Relaxed structures from a DFT study of these cases:
- Sn on Ga's site with added H near the interface of amorphous Al2O3 on amorphous InGaZnO4
- Sn on Ga's site near the interface of amorphous Al2O3 on amorphous InGaZnO4

They can include metastable forms and reference structures, such as a clean host or a free molecule. Learned potentials proposed many of the starting structures, and made any amorphous part.

A periodic cell (Al52Ga19In20O158SnZn20, charge +1), relaxed in r2SCAN:
270
Lattice="11 0 0 0 11 0 0 0 25.6374" pbc="T T T"
O 7.57 9.461 0.222
O 0.274 9.896 0.237
Ga 8.302 3.729 0.3
In 2.577 3.931 0.492
Zn 6.933 0.231 0.655
Zn 3.541 0.52 0.666
O 5.712 7.172 0.664
In 9.41 9.066 1.037
Ga 5.7 5.286 1.06
O 8.982 5.298 1.095
In 3.583 7.494 1.068
O 1.393 7.699 1.132
O 5.839 3.205 1.173
In 10.955 6.122 1.153
O 3.846 5.363 1.332
O 3.087 2.179 1.645
O 9.082 2.633 1.596
Zn 10.984 2.874 1.62
O 3.348 9.801 1.602
O 0.419 0.954 1.733
Zn 1.471 9.627 1.821
O 0.943 4.441 2.175
O 5.834 0.256 2.352
O 9.646 7.524 2.53
O 8.808 10.573 2.461
Ga 5.801 2.088 2.562
O 6.414 5.528 2.853
Zn 8.473 5.785 2.95
Ga 10.378 0.286 3.073
O 4.321 7.677 3.075
Ga 2.838 1.996 3.433
Zn 8.855 2.855 3.489
O 0.415 9.717 3.482
In 4.282 9.859 3.489
O 1.057 6.696 3.697
O 7.164 2.07 3.817
O 4.597 2.662 3.891
Zn 4.992 4.665 3.912
Ga 10.749 7.973 3.948
Ga 1.345 4.857 3.954
In 7.381 10.886 4.095
O 2.931 0.353 4.201
O 9.418 4.514 4.235
Zn 2.882 7.099 4.219
In 6.07 7.293 4.255
O 1.666 3.001 4.395
O 10.13 1.458 4.473
O 6.04 9.35 4.456
O 3.234 5.178 4.563
O 7.958 6.843 4.995
Zn 1.598 10.166 5.026
O 2.947 8.802 5.096
Ga 5.726 2.397 5.468
O 6.228 4.19 5.492
O 8.755 10.066 5.483
Zn 0.112 2.978 5.646
O 10.687 8.155 5.752
O 6.536 0.846 5.897
O 0.874 4.923 5.888
In 8.396 4.942 5.97
O 5.098 6.817 6.109
In 2.784 4.047 6.354
In 9.767 0.574 6.452
O 4.161 2.408 6.633
In 8.693 8.216 6.553
Zn 0.361 6.573 6.706
O 0.835 10.771 6.719
In 3.874 8.277 6.889
O 9.657 2.705 6.958
Zn 2.715 0.924 7.059
Zn 5.721 5.291 7.125
O 1.494 2.556 7.191
O 4.124 10.387 7.236
O 9.495 6.284 7.331
O 1.757 7.701 7.621
In 6.399 10.788 7.617
O 7.419 4.555 7.823
O 7.06 8.765 7.755
Ga 0.81 9.312 7.883
O 4.059 4.64 8.03
O 8.455 0.448 8.109
In 8.095 2.604 8.511
O 6.115 1.911 8.632
Ga 4.423 2.63 8.566
O 10.135 9.066 8.644
In 0.286 3.073 8.834
Zn 8.715 5.548 8.984
O 4.233 8.278 8.982
O 3.32 1.131 9.066
Ga 3.897 10.202 9.13
O 1.983 9.76 9.334
O 0 1.127 9.514
O 9.476 3.821 9.623
Zn 2.218 7.697 9.633
In 6.342 8.146 9.622
O 5.711 10.418 9.666
Ga 4.29 5.245 9.824
O 5.94 6.041 9.847
In 9.404 10.928 9.944
O 1.732 3.996 10.013
Zn 1.687 0.507 10.134
O 8.336 7.076 10.134
Ga 9.978 7.93 10.194
O 4.448 3.435 10.316
O 0.498 6.957 10.407
Zn 6.175 1.188 10.526
O 8.106 1.502 10.545
O 3.235 6.446 10.762
Ga 2.862 3.053 11.25
O 9.796 9.421 11.317
Zn 7.096 5.774 11.425
In 1.148 5.36 11.65
O 2.171 1.437 11.704
O 5.892 8.633 11.706
In 9.193 2.784 11.776
O 3.362 9.363 11.82
Ga 4.229 7.551 11.948
O 5.254 1.212 12.188
O 10.943 3.686 12.265
O 8.061 4.471 12.32
Zn 4.973 10.341 12.398
O 2.865 4.33 12.536
O 5.653 6.389 12.731
O 10.121 1.033 12.772
Ga 0.938 1.254 13.058
Ga 9.845 9.028 13.143
O 8.507 7.733 13.208
Ga 2.294 9.104 13.343
O 0.56 8.292 13.441
Zn 4.34 4.981 13.5
O 3.256 7.372 13.505
Sn 6.64 8.04 13.61
Ga 5.928 2.036 13.658
O 7.786 2.181 13.739
O 0.559 5.628 13.665
O 1.559 10.753 13.908
O 5.852 3.834 13.957
Al 7.718 4.1 14.024
O 6.172 9.996 14.037
Al 0.047 4.004 14.08
O 0.996 2.526 14.326
Al 0.623 7.002 14.676
O 9.519 9.956 14.676
In 9.282 1.058 14.804
O 9.401 3.84 14.821
O 7.425 5.625 15.024
O 3.129 9.233 15.124
O 5.288 1.394 15.312
O 4.092 5.681 15.396
Al 3.617 7.501 15.367
O 5.67 7.565 15.36
Al 6.141 10.846 15.612
O 10.214 7.237 15.683
Al 1.954 10.434 15.656
O 3.059 3.39 15.84
O 1.958 6.772 15.755
Al 5.793 5.681 15.896
Al 1.394 2.513 16.082
O 0.644 4.259 16.075
Al 2.431 5.039 16.102
Al 8.649 6.476 16.051
O 7.759 0.294 16.188
Al 9.827 8.971 16.156
O 2.24 0.995 16.313
O 10.514 1.873 16.44
Al 4.582 2.713 16.388
O 8.155 8.217 16.356
O 0.498 9.645 16.376
Al 9.794 3.564 16.66
O 5.746 4.054 16.752
O 5.521 9.735 16.821
Al 6.503 8.201 16.98
O 8.06 2.779 17.23
O 8.897 5.122 17.19
O 3.92 7.657 17.327
O 6.618 6.351 17.422
Al 7.264 4.288 17.64
O 2.727 10.168 17.721
Al 7.86 1.119 17.753
O 4.295 1.907 17.917
O 2.498 5.198 17.871
Al 4.178 9.301 17.869
Al 2.627 1.049 18.149
O 1.516 2.566 18.063
Al 0.993 9.575 18.084
Al 2.706 6.861 18.362
O 10.294 3.494 18.495
O 10.142 9.074 18.489
Al 10.861 1.774 18.65
O 1.351 7.942 18.59
O 6.471 0.513 18.662
O 9.3 0.784 18.723
Al 1.136 4.288 18.652
O 6.74 8.48 18.745
O 0.843 0.189 18.834
O 0.098 5.73 18.888
Al 9.441 5.024 19.222
Al 7.191 6.76 19.174
O 7.461 4.708 19.35
O 8.928 6.813 19.341
Al 10.674 7.42 19.27
Al 5.106 1.498 19.474
O 4.544 9.332 19.65
Al 9.46 10.278 19.634
Al 6.37 9.957 19.808
O 3.324 0.887 19.894
O 3.447 6.722 19.964
O 1.863 4.226 20.352
O 5.939 6.367 20.374
O 0.422 1.901 20.451
O 5.972 2.785 20.459
O 7.985 10.164 20.518
Al 0.957 0.183 20.714
Al 6.142 4.601 20.8
Al 4.835 7.748 20.754
O 5.553 0.338 20.892
O 9.764 4.688 20.948
O 2.059 9.747 20.851
O 0.091 7.463 21.001
Al 3.745 10.465 20.951
Al 2.938 5.455 21.072
O 10.435 10.332 21.064
Al 1.284 2.978 21.48
O 6.192 8.763 21.477
O 4.366 4.555 21.649
Al 6.588 1.642 21.818
Al 0.046 5.766 21.813
Al 1.655 8.156 21.768
O 3.602 8.225 22.016
Al 7.586 9.599 22.144
O 8.256 2.321 22.248
O 1.811 6.266 22.163
O 7.181 4.831 22.31
Al 8.865 4.17 22.392
O 0.979 0.453 22.531
O 2.679 2.434 22.504
O 0.429 3.959 22.64
O 3.854 10.913 22.765
Al 4.131 3.345 22.919
Al 10.596 10.217 22.861
O 6.987 0.087 23.018
O 9.056 9.059 22.995
O 5.601 2.374 23.131
O 9.782 5.916 23.098
Al 2.453 0.831 23.303
O 0.761 8.841 23.273
O 5.023 6.424 23.629
Al 4.142 7.895 23.637
Al 6.577 5.742 23.71
Al 5.341 10.814 23.739
Al 9.277 7.442 23.761
Al 8.691 1.693 23.866
O 9.989 0.508 24.189
O 9.308 3.517 24.207
O 7.58 7.147 24.196
Al 0.095 3.921 24.33
O 5.354 9.11 24.258
O 4.057 3.46 24.689
O 2.828 8.037 24.771
O 2.138 0.512 24.965
Al 5.708 2.625 25.02
Al 1.043 8.379 25.006
O 6.697 4.592 25.102
O 5.191 0.791 25.234
O 7.494 1.934 25.18
O 1 5.131 25.214
O 10.268 7.643 25.228
Al 6.555 8.204 25.198
O 0.584 2.561 25.339
Al 0.432 0.728 25.493

A periodic cell (Al52Ga19In20O158SnZn20, charge +1), relaxed in HSE06:
270
Lattice="11 0 0 0 11 0 0 0 25.6374" pbc="T T T"
O 7.567 9.448 0.22
O 0.25 9.891 0.225
Ga 8.303 3.731 0.29
In 2.585 3.94 0.488
Zn 6.898 0.21 0.634
O 5.697 7.187 0.642
Zn 3.524 0.537 0.655
Ga 5.689 5.304 1.046
In 3.578 7.508 1.049
In 9.399 9.055 1.031
O 8.995 5.298 1.071
In 10.959 6.115 1.128
O 1.389 7.696 1.11
O 5.827 3.207 1.171
O 3.839 5.382 1.302
O 3.055 2.195 1.644
O 9.075 2.658 1.605
Zn 10.985 2.872 1.599
O 3.338 9.812 1.594
O 0.394 0.943 1.715
Zn 1.461 9.636 1.797
O 0.931 4.449 2.179
O 5.83 0.268 2.336
O 9.662 7.516 2.507
O 8.812 10.538 2.482
Ga 5.816 2.089 2.559
O 6.398 5.552 2.837
Zn 8.467 5.776 2.916
Ga 10.375 0.275 3.067
O 4.311 7.691 3.051
Ga 2.842 2.002 3.435
Zn 8.861 2.835 3.506
O 0.424 9.716 3.473
In 4.272 9.867 3.468
O 1.077 6.696 3.697
O 7.164 2.05 3.823
O 4.604 2.651 3.885
Zn 5 4.655 3.91
Ga 10.767 7.968 3.917
Ga 1.363 4.859 3.952
In 7.376 10.886 4.096
O 2.93 0.352 4.182
O 9.37 4.522 4.235
Zn 2.898 7.099 4.217
In 6.051 7.312 4.231
O 1.672 3.007 4.396
O 6.033 9.359 4.404
O 10.139 1.444 4.47
O 3.243 5.172 4.571
O 7.922 6.868 4.984
Zn 1.604 10.159 5.024
O 2.961 8.803 5.094
Ga 5.721 2.395 5.471
O 6.221 4.187 5.479
O 8.724 10.089 5.511
Zn 0.139 2.983 5.671
O 10.655 8.154 5.711
O 6.518 0.843 5.904
O 0.891 4.938 5.887
In 8.371 4.991 5.946
O 5.096 6.842 6.087
In 2.791 4.069 6.372
In 9.778 0.566 6.454
In 8.675 8.22 6.514
O 4.175 2.439 6.649
Zn 0.355 6.601 6.689
O 0.839 10.769 6.721
In 3.881 8.296 6.881
O 9.704 2.659 6.98
Zn 2.738 0.949 7.079
Zn 5.714 5.296 7.096
O 1.522 2.585 7.216
O 4.136 10.398 7.224
O 9.48 6.312 7.303
O 1.753 7.731 7.624
In 6.445 10.794 7.624
O 7.436 4.557 7.785
O 7.095 8.777 7.772
Ga 0.84 9.348 7.925
O 4.073 4.668 8.034
O 8.479 0.46 8.124
In 8.122 2.615 8.507
Ga 4.45 2.641 8.58
O 6.147 1.941 8.653
O 10.181 9.102 8.701
In 0.291 3.054 8.852
Zn 8.722 5.56 8.96
O 4.266 8.292 8.954
O 3.355 1.138 9.072
Ga 3.933 10.212 9.104
O 2.033 9.773 9.351
O 0.046 1.118 9.546
O 9.484 3.829 9.601
Zn 2.23 7.698 9.635
In 6.351 8.152 9.625
O 5.737 10.426 9.649
Ga 4.332 5.272 9.825
O 5.981 6.055 9.858
In 9.442 10.938 9.95
O 1.696 4.008 10.036
O 8.368 7.079 10.142
Zn 1.74 0.516 10.171
Ga 9.995 7.95 10.225
O 4.429 3.461 10.311
O 0.514 6.975 10.447
Zn 6.224 1.179 10.534
O 8.155 1.503 10.559
O 3.281 6.477 10.75
Ga 2.848 3.094 11.254
O 9.787 9.437 11.346
Zn 7.139 5.824 11.463
O 2.18 1.475 11.736
In 1.119 5.363 11.669
O 5.886 8.644 11.71
In 9.188 2.783 11.819
O 3.359 9.371 11.87
Ga 4.229 7.571 11.966
O 5.305 1.214 12.199
O 10.921 3.706 12.29
O 8.052 4.461 12.34
Zn 4.965 10.357 12.423
O 2.864 4.378 12.524
O 10.138 1.066 12.83
O 5.663 6.416 12.751
Ga 0.957 1.269 13.098
O 8.477 7.755 13.222
Ga 9.834 9.027 13.167
Ga 2.289 9.103 13.381
Zn 4.34 5.001 13.514
O 3.266 7.377 13.528
O 0.551 8.3 13.477
Sn 6.62 8.059 13.626
Ga 5.936 2.049 13.678
O 0.551 5.636 13.684
O 7.79 2.191 13.771
O 1.566 10.761 13.938
O 5.85 3.844 13.975
Al 7.719 4.105 14.045
Al 0.042 4.014 14.101
O 6.156 9.996 14.063
O 1.018 2.559 14.344
Al 0.615 7.002 14.702
O 9.509 9.961 14.695
In 9.278 1.06 14.83
O 9.402 3.855 14.844
O 7.427 5.621 15.05
O 3.114 9.227 15.153
O 5.285 1.401 15.324
O 4.092 5.685 15.418
Al 3.61 7.498 15.386
O 5.675 7.565 15.374
Al 6.135 10.853 15.632
O 10.2 7.237 15.697
Al 1.948 10.435 15.688
O 1.954 6.767 15.772
O 3.06 3.396 15.867
Al 5.793 5.679 15.906
Al 1.392 2.525 16.102
O 0.645 4.266 16.104
Al 2.43 5.041 16.125
Al 8.634 6.48 16.082
O 7.75 0.309 16.201
Al 9.822 8.969 16.162
O 2.229 1.002 16.331
O 10.508 1.882 16.442
Al 4.581 2.717 16.406
O 8.153 8.223 16.382
O 0.486 9.646 16.394
Al 9.794 3.57 16.674
O 5.746 4.056 16.769
O 5.518 9.736 16.834
Al 6.496 8.2 16.992
O 8.898 5.125 17.213
O 8.061 2.787 17.251
O 3.916 7.66 17.34
O 6.626 6.35 17.429
Al 7.264 4.295 17.65
O 2.716 10.169 17.722
Al 7.856 1.128 17.766
O 4.289 1.905 17.929
O 2.49 5.205 17.89
Al 4.169 9.304 17.873
O 1.511 2.569 18.077
Al 0.983 9.574 18.1
Al 2.62 1.052 18.159
Al 2.7 6.867 18.373
O 10.296 3.499 18.506
O 10.142 9.075 18.508
O 1.345 7.944 18.605
O 6.469 0.519 18.673
O 9.301 0.788 18.724
Al 10.861 1.779 18.659
Al 1.125 4.293 18.657
O 0.838 0.192 18.842
O 6.718 8.471 18.757
O 0.091 5.734 18.904
Al 9.435 5.031 19.227
Al 7.185 6.756 19.183
O 8.921 6.816 19.347
Al 10.666 7.423 19.283
O 7.45 4.715 19.36
Al 5.1 1.494 19.482
Al 9.459 10.286 19.637
O 4.534 9.339 19.651
Al 6.361 9.957 19.813
O 3.322 0.882 19.897
O 3.449 6.725 19.968
O 1.859 4.232 20.357
O 5.935 6.37 20.387
O 0.423 1.903 20.456
O 5.959 2.79 20.464
O 7.981 10.163 20.51
Al 0.949 0.186 20.72
Al 6.133 4.605 20.808
Al 4.833 7.755 20.751
O 5.55 0.343 20.898
O 2.046 9.75 20.854
O 9.755 4.69 20.951
O 0.08 7.464 21.009
Al 3.733 10.459 20.952
Al 2.934 5.46 21.074
O 10.425 10.343 21.068
Al 1.282 2.984 21.479
O 6.185 8.778 21.47
O 4.357 4.556 21.659
Al 6.583 1.651 21.814
Al 0.041 5.765 21.809
Al 1.644 8.158 21.767
O 3.597 8.239 22.008
Al 7.582 9.608 22.136
O 8.244 2.331 22.244
O 1.805 6.274 22.157
O 7.171 4.832 22.317
Al 8.857 4.179 22.394
O 0.968 0.454 22.532
O 2.668 2.436 22.509
O 0.427 3.966 22.634
O 3.842 10.92 22.759
Al 4.125 3.338 22.917
Al 10.586 10.219 22.86
O 6.991 0.099 23.012
O 9.046 9.06 22.986
O 5.589 2.364 23.131
O 9.776 5.917 23.093
Al 2.439 0.83 23.3
O 0.749 8.844 23.269
O 5.029 6.455 23.621
Al 4.141 7.919 23.628
Al 6.57 5.75 23.711
Al 5.338 10.837 23.716
Al 9.276 7.445 23.75
Al 8.674 1.694 23.855
O 9.97 0.508 24.175
O 9.3 3.519 24.197
O 7.579 7.15 24.186
O 5.356 9.133 24.241
Al 0.088 3.909 24.32
O 4.055 3.461 24.684
O 2.825 8.053 24.762
O 2.12 0.509 24.958
Al 5.703 2.627 25.02
Al 1.034 8.383 24.997
O 6.689 4.605 25.107
O 5.181 0.796 25.222
O 7.488 1.944 25.175
O 1.002 5.101 25.215
O 10.265 7.642 25.216
Al 6.547 8.207 25.173
O 0.557 2.546 25.323
Al 0.412 0.722 25.478

A periodic cell (Al52Ga19In20O158SnZn20, net moment 1 μB), relaxed in HSE06:
270
Lattice="11 0 0 0 11 0 0 0 25.6374" pbc="T T T"
O 7.574 9.455 0.202
O 0.258 9.895 0.21
Ga 8.298 3.743 0.291
In 2.579 3.941 0.487
Zn 6.919 0.219 0.645
O 5.693 7.183 0.621
Zn 3.534 0.538 0.664
Ga 5.686 5.301 1.046
In 3.575 7.511 1.047
In 9.404 9.06 1.028
O 8.99 5.311 1.064
In 10.959 6.12 1.138
O 1.388 7.7 1.097
O 5.827 3.207 1.16
O 3.836 5.387 1.278
O 3.056 2.199 1.637
O 9.072 2.665 1.592
Zn 10.98 2.872 1.602
O 3.34 9.806 1.579
O 0.39 0.944 1.706
Zn 1.461 9.636 1.797
O 0.938 4.447 2.163
O 5.821 0.275 2.317
O 9.664 7.523 2.498
O 8.805 10.554 2.453
Ga 5.81 2.094 2.555
O 6.394 5.544 2.826
Zn 8.464 5.785 2.923
O 4.307 7.687 3.043
Ga 10.37 0.275 3.062
Ga 2.838 2.006 3.432
Zn 8.859 2.839 3.502
O 0.419 9.717 3.464
In 4.268 9.863 3.463
O 1.076 6.697 3.666
O 7.163 2.051 3.81
O 4.599 2.654 3.879
Zn 5.003 4.659 3.924
Ga 1.357 4.861 3.944
Ga 10.766 7.966 3.917
In 7.375 10.891 4.091
O 2.919 0.347 4.155
O 9.383 4.526 4.218
Zn 2.895 7.098 4.22
In 6.051 7.309 4.232
O 1.659 3.007 4.382
O 6.037 9.357 4.379
O 10.133 1.452 4.453
O 3.238 5.173 4.56
O 7.93 6.856 4.97
Zn 1.6 10.162 5.024
O 2.96 8.806 5.088
Ga 5.708 2.393 5.474
O 6.221 4.181 5.481
O 8.733 10.086 5.486
Zn 0.13 2.994 5.665
O 10.663 8.152 5.711
O 6.498 0.833 5.89
O 0.884 4.947 5.871
In 8.389 4.974 5.95
O 5.09 6.841 6.083
In 9.774 0.575 6.442
In 2.784 4.083 6.376
In 8.671 8.219 6.503
O 4.157 2.438 6.642
Zn 0.354 6.6 6.701
O 0.844 10.778 6.725
In 3.874 8.294 6.886
O 9.678 2.687 6.963
Zn 2.719 0.952 7.078
Zn 5.718 5.302 7.095
O 1.506 2.597 7.211
O 4.133 10.397 7.231
O 9.482 6.314 7.309
O 1.753 7.729 7.631
In 6.428 10.797 7.625
O 7.428 4.567 7.794
O 7.088 8.781 7.768
Ga 0.837 9.349 7.923
O 4.078 4.662 8.042
O 8.467 0.469 8.109
In 8.108 2.619 8.495
O 6.132 1.935 8.646
Ga 4.438 2.647 8.575
O 10.178 9.105 8.706
In 0.283 3.071 8.847
Zn 8.714 5.566 8.96
O 4.255 8.291 8.969
O 3.336 1.15 9.072
Ga 3.919 10.217 9.11
O 2.023 9.78 9.361
O 0.018 1.15 9.587
O 9.47 3.827 9.618
Zn 2.236 7.701 9.638
In 6.351 8.157 9.623
O 5.718 10.43 9.668
Ga 4.336 5.269 9.831
O 5.979 6.062 9.879
In 9.423 10.928 9.931
O 1.703 4.004 10.043
Zn 1.719 0.529 10.164
O 8.371 7.077 10.16
Ga 9.999 7.949 10.225
O 4.437 3.458 10.321
Zn 6.212 1.19 10.532
O 0.524 6.983 10.464
O 8.14 1.497 10.562
O 3.277 6.467 10.766
Ga 2.855 3.084 11.254
O 9.794 9.436 11.353
Zn 7.151 5.819 11.464
O 2.184 1.467 11.745
In 1.145 5.369 11.669
O 5.887 8.644 11.725
In 9.206 2.799 11.767
O 3.361 9.366 11.883
Ga 4.231 7.567 11.97
O 5.3 1.218 12.211
O 10.927 3.719 12.283
O 8.051 4.448 12.348
Zn 4.973 10.358 12.408
O 2.869 4.361 12.537
O 10.136 1.093 12.842
O 5.667 6.412 12.76
Ga 0.958 1.272 13.101
O 8.482 7.741 13.248
Ga 9.836 9.016 13.159
Ga 2.291 9.102 13.386
Zn 4.346 4.999 13.509
O 3.269 7.374 13.538
O 0.556 8.296 13.491
Sn 6.621 8.06 13.624
Ga 5.931 2.047 13.689
O 0.577 5.627 13.699
O 7.779 2.19 13.808
O 1.558 10.759 13.947
O 5.846 3.842 13.993
Al 0.04 4.009 14.081
Al 7.724 4.089 14.05
O 6.163 9.997 14.069
O 1.021 2.564 14.352
Al 0.625 6.995 14.709
O 9.511 9.96 14.684
In 9.279 1.062 14.826
O 9.415 3.86 14.849
O 7.431 5.605 15.06
O 3.108 9.223 15.164
O 5.286 1.396 15.34
O 4.093 5.68 15.424
Al 3.614 7.493 15.389
O 5.679 7.559 15.378
Al 6.143 10.851 15.635
O 10.205 7.231 15.697
Al 1.94 10.431 15.693
O 1.958 6.764 15.789
O 3.061 3.39 15.877
Al 5.796 5.668 15.904
Al 1.392 2.522 16.108
O 0.651 4.261 16.143
Al 2.435 5.036 16.132
Al 8.639 6.474 16.079
Al 9.819 8.965 16.14
O 7.759 0.298 16.209
O 2.225 0.996 16.338
O 10.511 1.879 16.449
Al 4.583 2.713 16.415
O 8.159 8.217 16.387
O 0.476 9.645 16.405
Al 9.806 3.571 16.676
O 5.744 4.051 16.782
O 5.521 9.732 16.836
Al 6.497 8.193 16.991
O 8.904 5.123 17.218
O 8.064 2.785 17.251
O 3.923 7.657 17.343
O 6.628 6.344 17.43
Al 7.269 4.293 17.65
O 2.713 10.163 17.729
Al 7.861 1.126 17.767
O 4.287 1.898 17.936
O 2.503 5.201 17.898
Al 4.169 9.303 17.871
O 1.514 2.564 18.087
Al 0.978 9.57 18.11
Al 2.617 1.046 18.166
Al 2.704 6.865 18.372
O 10.295 3.495 18.512
O 10.151 9.073 18.538
Al 1.123 4.293 18.646
O 1.348 7.939 18.605
O 6.471 0.516 18.672
O 9.302 0.788 18.732
Al 10.862 1.778 18.663
O 0.838 0.192 18.848
O 6.724 8.467 18.756
O 0.091 5.733 18.899
Al 9.437 5.028 19.229
Al 7.187 6.752 19.182
Al 10.667 7.419 19.287
O 7.453 4.71 19.36
O 8.922 6.811 19.354
Al 5.1 1.486 19.485
O 4.536 9.335 19.648
Al 9.461 10.289 19.648
Al 6.363 9.953 19.812
O 3.32 0.874 19.904
O 3.451 6.726 19.97
O 1.853 4.236 20.354
O 5.935 6.364 20.381
O 0.422 1.903 20.461
O 5.963 2.783 20.461
O 7.98 10.164 20.513
Al 0.951 0.187 20.726
Al 6.134 4.599 20.804
Al 4.837 7.75 20.751
O 2.041 9.745 20.849
O 5.55 0.336 20.895
O 9.759 4.686 20.952
O 0.084 7.458 21.012
Al 3.732 10.447 20.956
Al 2.935 5.457 21.07
O 10.424 10.352 21.079
Al 1.283 2.988 21.478
O 6.192 8.77 21.464
O 4.356 4.548 21.645
Al 6.585 1.645 21.815
Al 0.046 5.761 21.813
Al 1.644 8.158 21.768
O 3.601 8.254 22.001
Al 7.581 9.606 22.138
O 8.245 2.33 22.242
O 1.813 6.276 22.156
O 7.171 4.833 22.311
Al 8.855 4.182 22.394
O 0.977 0.452 22.534
O 2.671 2.437 22.501
O 0.436 3.973 22.635
O 3.845 10.921 22.758
Al 4.127 3.338 22.914
Al 10.588 10.223 22.867
O 6.985 0.095 23.006
O 9.048 9.06 22.984
O 5.59 2.366 23.125
O 9.773 5.919 23.087
Al 2.446 0.837 23.302
O 0.751 8.843 23.264
O 5.024 6.45 23.582
Al 4.142 7.917 23.622
Al 6.567 5.752 23.705
Al 9.274 7.446 23.75
Al 5.338 10.834 23.72
Al 8.683 1.706 23.857
O 9.973 0.513 24.169
O 9.301 3.525 24.189
O 7.575 7.154 24.174
O 5.359 9.128 24.232
Al 0.088 3.917 24.321
O 4.052 3.46 24.677
O 2.826 8.049 24.75
O 2.129 0.521 24.959
Al 5.702 2.625 25.017
Al 1.035 8.382 24.994
O 6.687 4.607 25.096
O 5.183 0.797 25.216
O 7.489 1.946 25.166
O 0.998 5.112 25.209
O 10.265 7.645 25.209
Al 6.552 8.213 25.172
O 0.557 2.551 25.316
Al 0.419 0.727 25.479
